Relaxed structures from a DFT study of these cases:
- bis(ethylcyclopentadienyl)ruthenium adsorbed on a full inhibitor layer of pyridine (bound by pyridine → C5H4N* + ½ H2; 4.6 per nm²) on bare Mo(110)
- the reaction Ru(EtCp)2 → C14H17Ru* + H* (by C-H scission; Ru(EtCp)2 = bis(ethylcyclopentadienyl)ruthenium) at a full inhibitor layer of pyridine (bound by pyridine → C5H4N* + ½ H2; 4.6 per nm²) on bare Mo(110)
- the reaction [C5H4N]* + Ru(EtCp)2 → EtCp* + [C5H4N]Ru(EtCp)* (Ru(EtCp)2 = bis(ethylcyclopentadienyl)ruthenium) at a full inhibitor layer of pyridine (bound by pyridine → C5H4N* + ½ H2; 4.6 per nm²) on bare Mo(110)
- the reaction Ru(EtCp)2 → Ru(EtCp)* + EtCp* (Ru(EtCp)2 = bis(ethylcyclopentadienyl)ruthenium) at a full inhibitor layer of pyridine (bound by pyridine → C5H4N* + ½ H2; 4.6 per nm²) on bare Mo(110)
- bis(ethylcyclopentadienyl)ruthenium adsorbed on a full inhibitor layer of pyridine (bound by pyridine → C5H4N* + ½ H2; 4.6 per nm²), less one molecule per cell, on bare Mo(110)
- the reaction Ru(EtCp)2 → C14H17Ru* + H* (by C-H scission; Ru(EtCp)2 = bis(ethylcyclopentadienyl)ruthenium) at a full inhibitor layer of pyridine (bound by pyridine → C5H4N* + ½ H2; 4.6 per nm²), less one molecule per cell, on bare Mo(110)
- the reaction [C5H4N]* + Ru(EtCp)2 → EtCp* + [C5H4N]Ru(EtCp)* (Ru(EtCp)2 = bis(ethylcyclopentadienyl)ruthenium) at a full inhibitor layer of pyridine (bound by pyridine → C5H4N* + ½ H2; 4.6 per nm²), less one molecule per cell, on bare Mo(110)

They can include metastable forms and reference structures, such as a clean host or a free molecule. Learned potentials proposed many of the starting structures, and made any amorphous part.

A slab (C30H24Mo88N6), relaxed in r2SCAN+rVV10 with the first 44 atoms held:
148
Lattice="12.9631 0 0 -6.1003 11.8623 0 0 0 25" pbc="T T F"
Mo 6.482 0 6
Mo 9.15 0.539 6
Mo 11.819 1.078 6
Mo 1.525 1.618 6
Mo 4.194 2.157 6
Mo 6.863 2.696 6
Mo 9.532 3.235 6
Mo -0.762 3.774 6
Mo 1.906 4.314 6
Mo 4.575 4.853 6
Mo 7.244 5.392 6
Mo -3.05 5.931 6
Mo -0.381 6.47 6
Mo 2.288 7.01 6
Mo 4.957 7.549 6
Mo 7.625 8.088 6
Mo -2.669 8.627 6
Mo 0 9.166 6
Mo 2.669 9.706 6
Mo 5.338 10.245 6
Mo -4.957 10.784 6
Mo -2.288 11.323 6
Mo 0 0 8.223
Mo 2.669 0.539 8.223
Mo 5.338 1.078 8.223
Mo 8.007 1.618 8.223
Mo 10.676 2.157 8.223
Mo 0.381 2.696 8.223
Mo 3.05 3.235 8.223
Mo 5.719 3.774 8.223
Mo 8.388 4.314 8.223
Mo -1.906 4.853 8.223
Mo 0.763 5.392 8.223
Mo 3.431 5.931 8.223
Mo 6.1 6.47 8.223
Mo 8.769 7.01 8.223
Mo -1.525 7.549 8.223
Mo 1.144 8.088 8.223
Mo 3.813 8.627 8.223
Mo 6.482 9.166 8.223
Mo -3.813 9.706 8.223
Mo -1.144 10.245 8.223
Mo 1.525 10.784 8.223
Mo 4.194 11.323 8.223
Mo 11.806 1.087 10.44
Mo 9.555 3.226 10.436
Mo 2.264 7.013 10.431
Mo 4.943 7.527 10.427
Mo -2.629 8.614 10.42
Mo 2.677 9.685 10.417
Mo -4.954 10.79 10.448
Mo 6.45 0.008 10.458
Mo 9.153 0.515 10.482
Mo 1.532 1.606 10.454
Mo 4.191 2.18 10.467
Mo 6.902 2.684 10.457
Mo -0.759 3.781 10.452
Mo 1.907 4.306 10.465
Mo 4.596 4.866 10.488
Mo 7.237 5.371 10.488
Mo 9.897 5.948 10.455
Mo -0.372 6.466 10.455
Mo 7.612 8.076 10.501
Mo 0.024 9.19 10.484
Mo 5.346 10.238 10.461
Mo -2.291 11.32 10.489
Mo 2.614 0.604 12.646
Mo 5.386 1.079 12.647
Mo 8.031 1.619 12.586
Mo 10.689 2.177 12.617
Mo 0.377 2.74 12.601
Mo 3.054 3.211 12.626
Mo 8.406 4.313 12.621
Mo -1.922 4.863 12.614
Mo 0.755 5.423 12.641
Mo 3.386 5.889 12.6
Mo 8.806 7.014 12.625
Mo -1.513 7.591 12.57
Mo 1.132 8.085 12.632
Mo 3.827 8.633 12.556
Mo 6.468 9.148 12.632
Mo -3.81 9.666 12.632
Mo 4.196 11.336 12.632
Mo 6.844 11.832 12.605
Mo -1.231 10.229 12.681
Mo 1.572 10.793 12.69
Mo 5.752 3.702 12.752
Mo 6.049 6.564 12.76
C -1.259 3.345 14.236
C 7.531 5.86 14.216
C 3.234 10.079 14.231
C -5.096 10.37 14.248
C 6.776 0.081 14.298
N -0.173 4.267 14.277
C 4.346 4.45 14.262
N 2.109 9.199 14.274
N -4.723 11.753 14.332
N 7.124 4.495 14.363
N 4.651 5.847 14.367
N -0.666 11.479 14.367
H 8.671 7.442 15.186
C 8.301 6.422 15.287
H 3.718 2.72 15.402
C 3.845 3.799 15.435
H 1.184 5.338 15.448
H 6.976 8.748 15.379
C 7.26 9.796 15.412
C 1.159 0.588 15.501
C 7.342 0.582 15.509
H 8.381 0.895 15.49
H 1.473 1.627 15.479
H 10.348 2.208 15.468
C 11.193 2.892 15.492
C 0.344 4.652 15.502
C 4.354 6.516 15.53
H 4.594 7.574 15.524
H 0.721 8.182 15.453
C 1.609 8.804 15.504
C 3.827 10.434 15.483
H 4.705 11.074 15.457
H -2.401 11.22 15.488
C -1.383 11.59 15.537
C 7.27 3.881 15.581
H 6.789 2.917 15.666
C 8.531 5.732 16.45
C 0.613 0.011 16.611
C 3.606 4.493 16.594
C 7.95 4.453 16.616
C 3.845 5.888 16.631
C 7.082 10.512 16.567
C 5.274 0.208 16.686
C 6.626 0.633 16.675
C -1.249 3.302 16.685
C -0.157 4.206 16.683
C 2.183 9.162 16.682
C 3.335 9.989 16.676
H 9.116 6.18 17.245
H 6.648 10.038 17.44
H 0.481 0.609 17.503
H 3.255 3.973 17.478
H 3.662 6.468 17.527
H 4.678 0.245 17.588
H 7.091 0.994 17.586
H 11.297 2.946 17.619
H 8.027 3.919 17.555
H 0.29 4.552 17.607
H 1.746 8.812 17.608
H 3.815 10.269 17.607

A slab (C44H42Mo88N6Ru), relaxed in r2SCAN+rVV10 with the first 44 atoms held:
181
Lattice="12.9631 0 0 -6.1003 11.8623 0 0 0 30" pbc="T T F"
Mo 6.482 0 6
Mo 9.15 0.539 6
Mo 11.819 1.078 6
Mo 1.525 1.618 6
Mo 4.194 2.157 6
Mo 6.863 2.696 6
Mo 9.532 3.235 6
Mo -0.762 3.774 6
Mo 1.906 4.314 6
Mo 4.575 4.853 6
Mo 7.244 5.392 6
Mo -3.05 5.931 6
Mo -0.381 6.47 6
Mo 2.288 7.01 6
Mo 4.957 7.549 6
Mo 7.625 8.088 6
Mo -2.669 8.627 6
Mo 0 9.166 6
Mo 2.669 9.706 6
Mo 5.338 10.245 6
Mo -4.957 10.784 6
Mo -2.288 11.323 6
Mo 0 0 8.223
Mo 2.669 0.539 8.223
Mo 5.338 1.078 8.223
Mo 8.007 1.618 8.223
Mo 10.676 2.157 8.223
Mo 0.381 2.696 8.223
Mo 3.05 3.235 8.223
Mo 5.719 3.774 8.223
Mo 8.388 4.314 8.223
Mo -1.906 4.853 8.223
Mo 0.763 5.392 8.223
Mo 3.431 5.931 8.223
Mo 6.1 6.47 8.223
Mo 8.769 7.01 8.223
Mo -1.525 7.549 8.223
Mo 1.144 8.088 8.223
Mo 3.813 8.627 8.223
Mo 6.482 9.166 8.223
Mo -3.813 9.706 8.223
Mo -1.144 10.245 8.223
Mo 1.525 10.784 8.223
Mo 4.194 11.323 8.223
Mo 9.12 0.55 10.402
Mo 4.178 2.174 10.434
Mo 6.845 2.677 10.441
Mo -0.745 3.761 10.433
Mo 4.582 4.853 10.444
Mo -3.049 5.967 10.436
Mo 2.289 7.027 10.45
Mo 7.634 8.116 10.443
Mo -2.623 8.615 10.432
Mo 2.684 9.679 10.43
Mo 11.796 1.077 10.459
Mo 1.524 1.599 10.454
Mo 9.534 3.248 10.459
Mo 1.905 4.306 10.452
Mo 7.247 5.396 10.466
Mo -0.384 6.461 10.486
Mo 4.988 7.548 10.482
Mo -0.001 9.165 10.5
Mo 5.33 10.224 10.48
Mo -4.961 10.79 10.473
Mo -2.285 11.332 10.462
Mo 0.391 11.848 10.457
Mo 2.639 0.641 12.642
Mo 8.011 1.695 12.607
Mo 10.714 2.14 12.603
Mo 0.361 2.746 12.578
Mo 3.104 3.25 12.587
Mo 5.729 3.791 12.603
Mo 8.407 4.309 12.575
Mo -1.929 4.865 12.625
Mo 0.787 5.401 12.645
Mo 3.327 5.951 12.611
Mo 6.136 6.466 12.606
Mo 8.748 7.069 12.613
Mo -3.822 9.707 12.628
Mo 1.628 10.751 12.604
Mo 4.224 11.374 12.589
Mo 5.263 1.085 12.69
Mo -1.571 7.568 12.729
Mo 1.076 8.073 12.682
Mo 6.427 9.15 12.728
Mo -1.205 10.275 12.715
Mo -6.061 11.829 12.694
Mo 3.751 8.583 12.848
H 3.854 7.142 13.945
C 7.158 0.275 14.085
C -1.178 3.48 14.197
C 4.157 4.476 14.209
N 9.285 5.469 14.22
N 0.053 4.197 14.342
N 5.372 5.225 14.29
C -2.525 6.304 14.306
N 1.516 0.03 14.421
C -4.609 10.492 14.441
C 5.184 10.747 14.39
N -0.284 11.665 14.362
N 5.117 9.341 14.487
C 2.276 8.79 14.566
C 7.8 1.209 14.949
Ru 0.186 9.548 14.898
C 5.014 0.814 14.976
H 8.858 1.071 15.147
H 1.448 6.764 15.069
H 7.901 4.237 15.178
H 2.777 10.879 15.213
H 4.025 0.482 15.264
H 10.264 2.402 15.27
C 8.773 4.863 15.346
C 1.551 7.802 15.349
H 1.435 1.834 15.443
C 11.237 2.875 15.362
H 2.794 3.325 15.413
C 3.62 4.024 15.45
C 2.278 9.954 15.435
C 5.85 5.601 15.52
H 6.742 6.216 15.492
H -2.149 10.388 15.49
H 11.538 0.667 15.556
C 1.442 0.759 15.575
C 0.574 4.331 15.607
C -1.924 6.374 15.593
C 5.294 11.464 15.612
H 1.434 4.979 15.687
H -1.032 6.98 15.673
H 4.96 7.665 15.698
C 5.062 8.739 15.716
H 8.038 8.801 15.732
C -4.83 9.879 15.701
C 5.657 1.722 15.895
C 7.001 1.902 15.915
C -1.582 9.935 16.302
H -2.941 8.177 16.48
H 5.021 2.21 16.616
C -1.098 2.914 16.58
C 9.339 4.999 16.576
C 1.168 8.332 16.612
H 7.467 2.533 16.664
C 0.068 3.7 16.706
C 4.085 4.458 16.66
C 5.224 5.295 16.693
C -2.45 5.765 16.699
C 1.643 9.673 16.662
C 1.384 0.16 16.798
C 5.169 10.849 16.83
C 5.048 9.442 16.882
C -4.825 10.615 16.857
C -2.324 8.892 16.986
H -0.491 11.677 17.272
H 11.432 2.418 17.441
H 8.892 4.498 17.426
H 0.141 6.654 17.421
C -1.093 10.79 17.394
H 1.538 10.35 17.495
H 3.616 4.127 17.58
H 5.626 5.674 17.624
H 1.37 0.765 17.696
H 0.549 3.851 17.665
H -1.97 5.884 17.663
H 5.181 11.435 17.742
C 0.683 7.536 17.771
H 4.95 8.911 17.821
H -4.897 10.119 17.817
H 2.583 6.503 18.02
C -2.242 9.066 18.336
H -0.008 8.129 18.372
C 1.88 7.089 18.618
C -1.454 10.254 18.598
H 2.419 7.952 19.013
H -2.711 8.446 19.092
H 1.551 6.479 19.462
H -0.416 11.609 19.862
C -1.144 10.797 19.955
H 3.245 0.255 20.106
H -0.672 10.024 20.575
C -2.392 11.311 20.678
H -3.133 10.516 20.786
H -2.154 11.688 21.675
